Relaxed structures: amorphous Si71Al29 oxynitride with 70% N

A learned potential made each cell by melting and quenching, and DFT then relaxed it at 0 K.

A cell of the glass, with its volume free (Al12N40O18Si30), relaxed in r2SCAN+rVV10:
100
Lattice="10.4667 0 0 0 10.4667 0 0 0 10.4667" pbc="T T T"
Si 7.731 1.431 0.101
N 5.833 7.648 0.585
N 10.21 10.057 0.641
N 2.097 5.889 0.716
Si 0.896 8.798 0.881
Si 6.461 9.198 0.995
N 0.981 2.352 1.072
Si 3.245 4.718 1.107
Si 3.558 10.025 1.05
Al 6.162 3.745 1.444
N 3.585 1.29 1.473
N 4.898 5.097 1.478
N 8.519 1.441 1.706
O 0.076 7.685 1.672
N 2.337 9.121 1.77
Al 0.64 6.082 1.908
Si 5.53 6.631 1.939
Al 10.018 3.094 1.954
N 5.11 9.842 2.016
Si 9.164 10.242 2.012
N 9.738 4.925 2.133
N 7.835 9.12 2.104
Si 2.269 2.155 2.156
O 5.905 2.194 2.532
N 2.777 3.791 2.504
Si 4.832 1.001 2.574
O 7.475 3.978 2.68
N 7.017 6.463 2.832
O 4.46 7.446 2.996
Al 7.604 2.243 3.146
Si 8.404 5.384 3.126
Al 2.671 7.887 3.095
N 1.791 6.311 3.411
Si 7.635 7.96 3.44
N 10.003 10.195 3.513
N 2.017 1.317 3.601
Si 2.353 4.826 3.715
N 10.117 2.606 3.784
Al 4.883 9.076 3.871
O 4.496 0.6 4.13
Si 0.417 1.113 4.081
O 8.954 7.118 4.055
N 6.552 8.763 4.556
N 3.089 9.126 4.629
O 9.001 4.838 4.83
Si 2.862 0.47 4.854
N 7.775 2.278 4.926
Si 9.214 3.161 5.114
Si 10.264 9.462 5.125
O 2.439 4.228 5.156
N 0.646 8.01 5.456
N 0.787 0.349 5.607
Al 9.873 6.555 5.601
O 5.248 2.736 5.793
Si 2.282 8.192 5.872
N 8.828 9.384 5.989
Si 7.118 9.491 5.982
Si 6.669 2.049 6.15
N 3.212 6.713 6.072
O 6.38 0.442 6.304
N 3.001 1.315 6.356
Si 2.509 5.225 6.527
O 0.794 5.228 6.645
N 9.894 2.714 6.66
Si 4.092 2.45 6.899
Al 1.284 1.407 7.125
O 3.582 4.065 7.161
N 9.124 6.848 7.262
N 2.766 8.773 7.447
Si 8.698 8.469 7.473
O 7.063 8.734 7.458
N 7.197 2.768 7.618
Si 0.275 3.956 7.593
Si 3.641 7.291 7.692
Si 8.785 2.708 8.12
N 1.477 3.024 8.22
O 5.06 7.442 8.328
N 4.792 2.149 8.465
N 9.351 4.274 8.535
N 2.693 6.016 8.471
Si 9.124 5.963 8.739
O 9.435 9.27 8.666
N 1.204 0.456 8.835
Si 6.114 3.296 8.894
Al 3.772 4.532 8.877
Si 2.313 9.531 8.907
N 5.529 4.851 9.047
Al 5.142 0.554 9.324
N 9.02 1.468 9.334
Si 10.066 0.075 9.461
O 0.067 6.204 9.532
Al 6.113 6.588 9.453
O 7.847 6.451 9.551
Si 1.616 6.6 9.709
N 1.536 8.312 9.815
N 3.705 10.027 9.815
Al 1.707 2.378 9.869
N 6.649 0.068 10.331
O 3.163 3.623 10.298
N 6.806 2.862 10.415

A cell of the glass, with its volume free (Al12N40O16Si29), relaxed in r2SCAN+rVV10:
97
Lattice="10.3143 0 0 0 10.3143 0 0 0 10.3143" pbc="T T T"
Al 6.776 1.582 0.087
O 9.374 4.141 0.115
O 8.551 0.978 0.155
Si 0.782 3.919 0.203
Si 8.28 5.575 0.252
N 8.863 7.131 0.643
Al 5.434 4.505 0.728
O 6.937 5.264 1.017
N 1.037 0.162 1.136
O 5.698 0.625 1.186
Si 5.105 9.394 1.182
Si 9.61 0.514 1.362
O 7.029 2.655 1.528
O 1.434 4.387 1.56
O 3.537 9.7 1.71
Si 8.071 8.097 1.88
Al 5.2 2.145 1.994
N 6.368 8.496 2.046
O 8.986 9.453 1.953
Si 1.959 9.496 2.208
N 4.479 3.921 2.254
N 9.61 1.85 2.431
N 1.472 7.821 2.454
Si 8.214 2.81 2.645
O 4.161 7.472 2.581
Al 2.548 3.936 2.796
O 8.43 4.403 2.906
N 8.422 7.088 3.221
Si 2.788 7.149 3.341
Si 5.6 7.71 3.36
Al 10.237 7.206 3.545
N 5.98 6.027 3.601
N 4.711 1.421 3.68
Si 4.747 4.85 3.73
Si 7.657 5.663 3.675
Al 0.545 1.613 3.798
N 7.338 2.199 3.935
N 2.109 2.554 3.864
N 3.068 5.421 3.853
N 1.859 10.273 3.88
Si 3.117 1.273 4.355
O 8 9.831 4.532
N 0.226 5.592 4.551
Si 5.813 2.258 4.684
N 5.413 8.509 4.846
Si 8.084 1.066 4.928
N 2.498 7.651 4.938
N 10.207 8.401 4.93
N 5.324 3.865 5.043
Si 1.465 8.996 5.126
N 9.665 1.674 5.237
Al 1.89 5.954 5.254
N 7.799 5.076 5.363
Si 9.452 4.906 5.563
Si 8.742 8.842 5.643
Al 5.121 10.091 5.833
N 3.62 0.883 5.984
N 6.542 1.217 5.977
O 7.619 7.714 6.122
Si 6.299 4.707 6.238
Si 5.982 7.732 6.273
Si 10.069 2.28 6.75
N 1.616 9.597 6.719
N 5.46 6.153 6.819
N 9.882 4.002 6.889
O 1.73 5.602 6.925
N 9.108 9.741 6.996
Si 2.411 0.74 7.216
N 1.4 2.17 7.193
N 5.354 8.97 7.372
Si 6.994 1.906 7.496
N 6.406 3.524 7.571
Al 1.929 3.891 7.668
Si 0.258 9.277 7.713
O 8.694 1.947 7.753
N 3.703 4.224 7.866
Si 4.243 5.893 8.094
Si 1.497 6.495 8.374
N 0.184 7.619 8.403
Al 9.539 4.662 8.534
N 3.096 7.121 8.513
Al 8.67 0.192 8.74
N 6.692 0.776 8.71
Si 5.075 3.676 8.706
Al 3.735 8.913 8.687
Si 6.3 9.342 8.81
N 2.855 0.309 8.865
N 8.301 5.881 8.86
N 0.18 0.077 8.97
N 1.056 4.918 9.115
N 7.853 8.806 9.13
Si 8.873 7.481 9.225
O 5.147 5.349 9.428
Si 1.448 0.729 9.834
N 5.085 8.903 9.908
O 1.212 2.416 10.055
N 5.326 2.862 10.129

A cell of the glass, with its volume free (Al12N40O18Si30), relaxed in r2SCAN+rVV10:
100
Lattice="10.3711 0 0 0 10.3711 0 0 0 10.3711" pbc="T T T"
O 3.833 7.335 0.017
O 1.262 0.639 0.132
O 5.612 9.202 0.104
N 7.119 1.141 0.227
Al 7.47 9.384 0.223
Si 2.893 0.453 0.371
N 8.412 5.265 0.434
Al 1.031 2.428 0.79
Al 10.085 10.21 0.801
O 2.9 2.152 0.94
Si 4.309 3.199 0.923
Si 4.492 8.449 0.98
Si 7.163 6.162 1.138
N 3.963 4.889 1.194
Si 9.976 5.327 1.169
O 0.614 8.58 1.217
N 7.623 7.767 1.376
N 0.028 3.72 1.546
N 3.409 9.656 1.477
O 8.462 9.987 1.705
Si 6.703 1.603 1.805
N 0.005 1.236 2.138
N 5.441 2.778 2.078
N 4.854 7.489 2.431
N 6.41 5.395 2.537
Si 4.672 5.719 2.487
N 7.819 2.658 2.64
Si 9.54 2.697 2.619
Si 0.538 7.629 2.615
N 9.969 6.22 2.652
Si 8.279 8.642 2.655
O 6.076 0.413 2.783
Si 6.524 3.734 3.024
N 2.083 7.336 3.221
Al 3.181 8.85 3.156
N 9.838 8.749 3.525
Al 0.304 0.129 3.553
O 2.048 10.02 3.839
N 7.152 8.728 3.943
N 3.984 5.399 3.987
Si 5.801 7.675 3.979
N 9.881 3.043 4.238
Si 6.092 10.063 4.207
Si 2.511 6.163 4.428
Al 10.132 5.67 4.479
N 4.659 9.011 4.511
O 6.012 3.803 4.585
N 1.43 4.879 4.708
N 2.222 2.044 4.864
Si 1.103 3.231 4.956
Si 5.177 5.067 5.158
Si 2.054 0.484 5.298
N 6.032 6.591 5.257
N 0.22 0.083 5.454
O 6.454 0.543 5.488
N 8.719 5.125 5.495
Al 9.849 8.681 5.464
Si 8.984 3.502 5.667
N 2.84 7.234 5.825
N 0.136 7.044 5.902
Si 3.897 8.575 6.084
O 7.687 2.678 6.178
N 2.972 9.975 6.462
N 0.006 2.834 6.592
Si 10.142 1.075 6.801
Si 7.142 1.284 6.762
N 4.689 5.211 6.789
Al 8.855 6.348 6.835
Si 1.525 7.063 6.95
O 8.718 8.347 6.913
Si 5.724 6.672 6.984
N 8.601 0.574 7.352
N 5.017 8.223 7.357
N 3.048 3.018 7.528
Si 3.271 4.673 7.625
N 1.64 5.464 7.65
O 7.171 6.179 7.741
N 1.026 0.829 7.9
Al 1.346 2.633 7.9
N 5.955 1.235 8.004
Si 2.15 9.926 8.01
N 1.509 8.31 8.234
Si 8.599 9.429 8.175
Al 4.188 1.897 8.342
O 9.333 5.354 8.326
Al 5.367 9.613 8.654
O 7.117 9.207 8.766
O 7.361 3.531 8.925
Si 0.55 5.1 8.948
N 3.492 0.164 9.09
O 3.655 5.159 9.082
Si 7.607 5.137 9.248
Si 6.481 2.218 9.444
O 0.841 3.482 9.39
N 9.455 9.235 9.634
N 4.904 2.739 9.804
Al 0.495 7.928 9.839
N 6.167 5.894 10.089
Si 4.476 5.836 10.203
N 0.575 6.114 10.303

A cell of the glass, with its volume free (Al12N40O16Si29), relaxed in r2SCAN+rVV10:
97
Lattice="10.3295 0 0 0 10.3295 0 0 0 10.3295" pbc="T T T"
Si 2.706 8.037 0.054
Al 6.537 0.772 0.217
O 4.383 7.993 0.177
O 5.843 5.696 0.384
Si 3.357 0.495 0.526
Si 0.366 9.691 0.498
Al 1.44 5.176 0.568
N 2.147 9.584 0.578
N 9.96 0.89 0.685
N 1.763 6.944 0.841
N 4.944 0.009 0.93
N 9.719 8.348 0.93
O 2.738 1.751 1.313
Si 3.552 3.175 1.444
N 7.31 1.853 1.524
N 8.109 5.282 1.582
Si 5.063 8.744 1.595
Si 6.557 6.067 1.805
Si 0.423 7.396 1.84
Al 9.08 1.932 1.857
N 2.414 4.342 1.888
N 6.428 7.799 2.065
O 4.844 2.859 2.345
N 0.206 5.788 2.444
Si 6.199 2.023 2.805
Si 9.195 4.746 2.904
N 9.919 3.098 2.995
N 4.17 8.309 3.011
Si 1.677 5.212 3.162
N 5.653 5.686 3.211
N 0.973 8.448 3.163
O 8.627 9.332 3.533
N 6.039 0.585 3.698
Si 5.643 7.407 3.661
Si 2.644 8.133 3.79
N 2.581 6.438 4.037
Si 10.101 9.243 4.049
N 6.458 3.006 4.254
O 8.487 5.043 4.278
Si 5.461 4.416 4.403
Al 7.135 9.679 4.444
Si 0.59 2.898 4.515
N 1.278 4.452 4.68
N 2.021 1.793 4.933
N 3.838 3.971 4.855
N 6.457 8.07 5.022
O 2.603 9.226 5.008
Si 6.163 1.517 5.173
Si 2.734 5.235 5.247
N 0.053 10.16 5.392
Si 1.744 0.198 5.558
Si 3.435 2.543 5.705
O 9.865 2.531 5.662
N 5.939 5.296 5.742
Al 7.73 4.794 5.835
N 7.365 0.525 5.976
N 4.75 1.564 6.1
Al 9.087 1.125 6.248
N 8.259 6.398 6.586
Si 7.04 7.572 6.627
N 3.217 5.913 6.725
O 7.515 3.35 6.843
Si 5.008 5.759 7.021
N 1.995 0.097 7.227
N 3.003 2.798 7.482
O 9.895 4.671 7.625
Si 9.504 6.241 7.629
N 0.634 7.128 7.561
N 5.689 7.167 7.626
O 7.9 8.696 7.602
Al 4.776 1.134 7.896
Al 1.226 8.88 7.929
Si 2.143 6.412 7.96
O 5.307 9.782 8.009
Al 7.143 10.301 7.977
N 8.717 1.391 8.164
Si 2.163 1.467 8.169
Si 7.51 2.707 8.299
N 4.963 4.659 8.285
N 2.8 7.899 8.65
Al 4.691 8.278 8.578
Al 0.567 3.861 8.718
Si 3.508 3.942 8.718
N 6.265 1.646 8.822
N 0.855 2.111 8.939
N 2.091 4.964 9.043
N 10.299 9.62 9.08
O 3.407 0.945 9.216
Si 9.927 1.012 9.277
O 8.805 6.528 9.306
N 7.45 3.99 9.511
Al 8.709 8.479 9.587
Si 5.729 4.377 9.771
O 7.439 9.718 9.824
N 4.251 3.488 10.232
O 10.126 4.462 10.282
Si 8.559 5.08 10.256

A cell of the glass, with its volume free (Al12N40O18Si30), relaxed in r2SCAN+rVV10:
100
Lattice="10.3979 0 0 0 10.3979 0 0 0 10.3979" pbc="T T T"
N 2.688 3.267 0.147
O 4.627 1.129 0.541
N 8.321 1.084 0.495
N 6.754 4.944 0.536
N 0.597 5.074 0.587
N 2.834 6.807 0.936
Si 8.297 9.839 1.027
Si 9.15 2.412 1.198
Si 1.346 3.667 1.184
Al 3.906 2.584 1.335
N 0.45 2.217 1.527
Si 1.43 6.112 1.668
Al 5.071 10.283 1.735
N 6.765 9.538 1.778
N 5.607 6.847 1.921
O 9.586 9.45 2.001
N 4.63 4.08 2.129
Si 6.014 5.1 2.057
Si 3.957 7.271 2.188
O 8.404 2.96 2.519
N 4.041 8.961 2.532
Si 1.28 1.206 2.742
N 2.875 1.834 2.688
N 1.809 4.621 2.705
Si 6.589 8.079 2.663
N 0.697 7.121 2.828
O 8.038 7.309 2.9
O 5.36 1.192 3.037
Si 0.278 8.756 2.996
N 1.593 9.893 3.022
Si 3.459 4.535 3.301
O 8.32 0.551 3.64
N 6.889 4.892 3.558
N 3.638 6.235 3.599
Al 6.677 0.184 3.869
Si 8.231 3.787 3.882
Si 3.071 9.463 3.881
O 0.292 1.413 4.041
Si 3.998 1.77 3.967
Si 8.007 6.123 4.002
N 9.339 5.07 4.118
Al 0.572 5.834 4.169
N 6.249 8.774 4.213
Si 9.586 0.325 4.578
N 3.758 3.376 4.673
N 10.09 9.019 4.72
N 3.788 0.349 4.932
N 2.844 8.286 5.13
Si 3.582 6.744 5.229
O 8.003 3.045 5.319
N 6.395 0.986 5.523
N 7.631 6.784 5.619
Si 6.157 7.909 5.632
N 5.13 6.59 5.948
N 0.479 6.784 5.918
Al 1.221 8.547 5.915
Al 9.231 7.677 6.046
Si 5.09 0.165 6.134
N 2.731 5.475 6.094
N 9.17 0.725 6.167
Si 7.759 1.669 6.233
Si 3.665 4.026 6.263
Al 6.452 5.461 6.529
O 1.302 1.58 6.579
O 5.41 3.882 6.657
N 5.618 9.055 6.831
Si 1.316 5.813 7.106
Si 0.133 0.664 7.2
O 4.471 1.066 7.388
Al 2.699 1.615 7.518
N 0.963 9.519 7.48
O 8.762 8.189 7.632
N 3.026 3.374 7.686
O 0.321 4.674 7.709
N 7.421 2.083 7.918
Si 6.208 3.271 8.042
N 6.88 4.802 8.363
Si 5.305 8.697 8.48
N 1.613 6.593 8.64
N 9.916 0.938 8.732
Al 2.255 9.356 8.922
O 6.427 7.5 9.004
N 3.768 8.252 9.001
O 2.956 0.677 9.064
Si 8.222 7.665 9.073
O 5.059 2.721 9.161
Si 3.445 3.921 9.215
O 5.645 10.122 9.237
Si 4.612 0.985 9.25
Si 8.59 1.79 9.27
Al 0.181 5.541 9.281
N 4.113 5.468 9.255
Al 10.145 9.576 9.272
N 8.863 6.171 9.476
Al 5.817 5.833 9.629
Si 3.025 6.789 9.568
Si 8.015 4.755 9.834
N 8.576 8.953 10.028
N 8.903 3.323 10.064
O 1.137 9.171 10.196
